Relaxed surfaces of CoGa2 (P4/mmm)

Miller indices refer to the conventional cell with roughly a = 4.2 Å, c = 2.7 Å. A slab's termination, or an adsorbate's site, needn't be the most stable one. Unless it was free, the lattice is the bulk crystal's, which may come from another functional.

A (100) slab (8 Co and 16 Ga atoms), relaxed in r2SCAN:
24
Lattice="2.6257 0 0 0 8.1705 0 0 0 30.3611" pbc="T T F"
Ga 1.313 0 6.866
Co 0 0 8.933
Ga 1.313 2.121 8.888
Ga 1.313 6.049 8.888
Co 0 4.085 9.247
Ga 1.313 0 10.978
Ga 1.313 4.085 11.177
Co 0 0 13.041
Ga 1.313 2.04 13.141
Ga 1.313 6.131 13.141
Co 0 4.085 13.221
Ga 1.313 0 15.111
Ga 1.313 4.085 15.25
Co 0 0 17.14
Ga 1.313 2.045 17.22
Ga 1.313 6.125 17.22
Co 0 4.085 17.32
Ga 1.313 0 19.184
Ga 1.313 4.085 19.383
Co 0 0 21.114
Co 0 4.085 21.428
Ga 1.313 1.964 21.473
Ga 1.313 6.207 21.473
Ga 1.313 4.085 23.495

A (100) slab (4 Co and 8 Ga atoms, net moment 1 μB), relaxed in r2SCAN with the first 6 atoms held:
12
Lattice="2.6257 0 0 0 4.0853 0 0 0 28.3184" pbc="T T F"
Co 0 0 11.095
Ga 1.313 2.043 11.095
Ga 1.313 0 13.138
Co 0 0 15.181
Ga 1.313 2.043 15.181
Ga 1.313 0 17.223
Ga 1.313 2.043 6.724
Co 0 0 7.058
Ga 1.313 0 9.043
Co 0 0 19.248
Ga 1.313 2.043 19.298
Ga 1.313 0 21.388

A (111) slab (6 Co and 12 Ga atoms, net moment 0.9 μB), relaxed in r2SCAN:
18
Lattice="4.8563 0 0 1.4196 4.6442 0 0 0 23.7349" pbc="T T F"
Ga 4.113 1.265 6.825
Ga 2.412 3.564 6.825
Co 4.831 3.575 7.104
Ga 2.725 0.246 8.894
Ga 1.032 2.534 8.894
Co 3.447 2.55 9.036
Co 2.015 1.491 10.887
Ga 4.457 1.491 10.899
Ga 2.729 3.826 10.899
Co 0.599 0.443 12.847
Ga 3.014 0.444 12.836
Ga 1.305 2.752 12.836
Co 5.444 4.028 14.699
Ga 4.745 1.689 14.841
Ga 3.002 4.045 14.841
Co 4.059 3.004 16.631
Ga 3.358 0.67 16.91
Ga 1.622 3.015 16.91

A (101) slab (10 Co and 20 Ga atoms), relaxed in r2SCAN:
30
Lattice="4.8563 0 0 0 8.1705 0 0 0 25.064" pbc="T T F"
Ga 4.554 6.128 6.983
Ga 2.478 0.009 7.976
Ga 2.478 4.077 7.976
Co 0.044 4.185 8.199
Co 0.044 8.071 8.199
Ga 0.673 2.043 8.972
Ga 0.761 6.128 9.314
Ga 3.831 0.043 10.29
Ga 3.831 4.042 10.29
Co 1.417 0.018 10.363
Co 1.417 4.067 10.363
Ga 2.085 2.043 11.376
Ga 2.163 6.128 11.45
Ga 0.411 0 12.532
Co 2.839 0 12.532
Ga 0.411 4.085 12.532
Co 2.839 4.085 12.532
Ga 3.515 2.043 13.613
Ga 3.593 6.128 13.688
Co 4.261 4.103 14.701
Co 4.261 8.153 14.701
Ga 1.847 4.129 14.774
Ga 1.847 8.127 14.774
Ga 0.061 2.043 15.75
Ga 0.149 6.128 16.092
Co 0.778 0.099 16.865
Co 0.778 3.986 16.865
Ga 3.2 4.094 17.088
Ga 3.2 8.162 17.088
Ga 1.124 2.043 18.081

A (211) slab (14 Co and 28 Ga atoms, net moment 3.1 μB), relaxed in r2SCAN:
42
Lattice="6.6533 0 0 -2.5085 8.7838 0 0 0 24.5177" pbc="T T F"
Ga 6.201 0.912 6.926
Ga 5.048 3.384 7.738
Ga 0.594 7.746 7.691
Co 4.133 1.146 7.916
Co -0.528 5.606 7.917
Ga 1.865 1.461 8.26
Ga 3.812 5.873 8.421
Ga 0.697 3.916 9.066
Co -0.318 1.727 9.26
Co 1.597 6.129 9.268
Ga 2.674 8.315 9.251
Ga 3.969 2.042 10.002
Ga -0.716 6.454 10.066
Ga 0.622 0.149 10.739
Co 1.68 2.356 10.737
Ga 2.682 4.546 10.707
Co 3.663 6.764 10.845
Ga -0.608 2.686 11.454
Ga 1.384 7.045 11.514
Co 3.733 2.939 12.218
Ga 2.673 0.763 12.259
Ga 4.745 5.155 12.259
Co -0.896 7.371 12.3
Ga 1.453 3.265 13.003
Ga 3.445 7.624 13.064
Co -0.827 3.546 13.673
Ga 4.723 1.378 13.779
Ga 0.154 5.764 13.811
Co 1.157 7.955 13.78
Ga 3.552 3.856 14.452
Ga -1.132 8.268 14.516
Co 1.24 4.181 15.249
Ga 0.162 1.996 15.267
Co 3.155 8.583 15.258
Ga 2.14 6.394 15.452
Ga -0.976 4.437 16.097
Ga 3.48 0.065 16.258
Co 1.212 0.38 16.602
Co 3.365 4.704 16.6
Ga 2.243 2.564 16.827
Ga 4.442 6.927 16.78
Ga 5.797 0.615 17.592
